Relaxed crystal structures

Na2TeI6 (P-31m), relaxed in r2SCAN+rVV10:
{"group": "P-31m", "cell": {"a": 7.562, "c": 6.997}, "sites": [["Na", "2d", "1/3", "2/3", 0.5], ["Te", "1a", 0, 0, 0], ["I", "6k", 0.3267, 0, 0.2328]]}

Na2ZrI6 (P-31m), relaxed in r2SCAN+rVV10:
{"group": "P-31m", "cell": {"a": 7.509, "c": 6.872}, "sites": [["Na", "2d", "1/3", "2/3", 0.5], ["Zr", "1a", 0, 0, 0], ["I", "6k", 0.3153, 0, 0.2344]]}

Na2TeI6 (Fddd), relaxed in r2SCAN+rVV10:
{"group": "Fddd", "origin": 1, "cell": {"a": 12.331, "b": 8.601, "c": 26.559}, "sites": [["Na", "16g", 0, 0, 0.1646], ["Te", "8a", 0, 0, 0], ["I", "16e", 0.2399, 0, 0], ["I", "32h", -0.0058, 0.2489, 0.0778]]}

Na2SeI6 (Fddd), relaxed in r2SCAN+rVV10:
{"group": "Fddd", "origin": 1, "cell": {"a": 12.191, "b": 8.429, "c": 26.316}, "sites": [["Na", "16g", 0, 0, 0.1639], ["Se", "8a", 0, 0, 0], ["I", "16e", 0.232, 0, 0], ["I", "32h", -0.007, 0.2442, 0.0746]]}

K2SeI6 (P21/c), relaxed in r2SCAN+rVV10:
{"group": "P2_1/c", "cell": {"a": 7.777, "b": 7.921, "c": 13.643, "beta": 123.97}, "sites": [["K", "4e", 0.2782, 0.0699, 0.7531], ["Se", "2a", 0, 0, 0], ["I", "4e", 0.1732, 0.506, 0.7453], ["I", "4e", 0.2253, 0.7036, 0.0268], ["I", "4e", 0.3324, 0.2016, 0.0375]]}

K2SeI6 (I4/m), relaxed in r2SCAN+rVV10:
{"group": "I4/m", "cell": {"a": 7.635, "c": 11.92}, "sites": [["K", "4d", 0, 0.5, 0.25], ["Se", "2a", 0, 0, 0], ["I", "4e", 0, 0, 0.2367], ["I", "8h", 0.1992, 0.3117, 0]]}

Na2TeI6 (P312), relaxed in r2SCAN+rVV10:
{"group": "P312", "cell": {"a": 7.489, "c": 7.563}, "sites": [["Na", "1b", 0, 0, 0.5], ["Na", "1c", "1/3", "2/3", 0], ["Te", "1a", 0, 0, 0], ["I", "6l", 0.3267, 0.0114, 0.2311]]}

MgTe2I6 (Fddd), relaxed in r2SCAN+rVV10:
{"group": "Fddd", "origin": 1, "cell": {"a": 15.662, "b": 8.112, "c": 24.572}, "sites": [["Te", "16g", 0, 0, 0.1645], ["Mg", "8a", 0, 0, 0], ["I", "16e", 0.205, 0, 0], ["I", "32h", -0.012, 0.2529, 0.0801]]}

Na2TeI6 (P-31c), relaxed in r2SCAN+rVV10:
{"group": "P-31c", "cell": {"a": 7.643, "c": 13.676}, "sites": [["Na", "2a", 0, 0, 0.25], ["Na", "2c", "1/3", "2/3", 0.25], ["Te", "2d", "2/3", "1/3", 0.25], ["I", "12i", 0.0216, 0.3521, 0.6214]]}

Na2TeI6 (P21/c), relaxed in r2SCAN+rVV10:
{"group": "P2_1/c", "cell": {"a": 7.464, "b": 7.959, "c": 13.247, "beta": 121.98}, "sites": [["Na", "4e", 0.317, 0.1073, 0.7716], ["Te", "2a", 0, 0, 0], ["I", "4e", 0.1069, 0.4683, 0.7487], ["I", "4e", 0.2412, 0.6826, 0.0613], ["I", "4e", 0.3839, 0.1955, 0.0647]]}
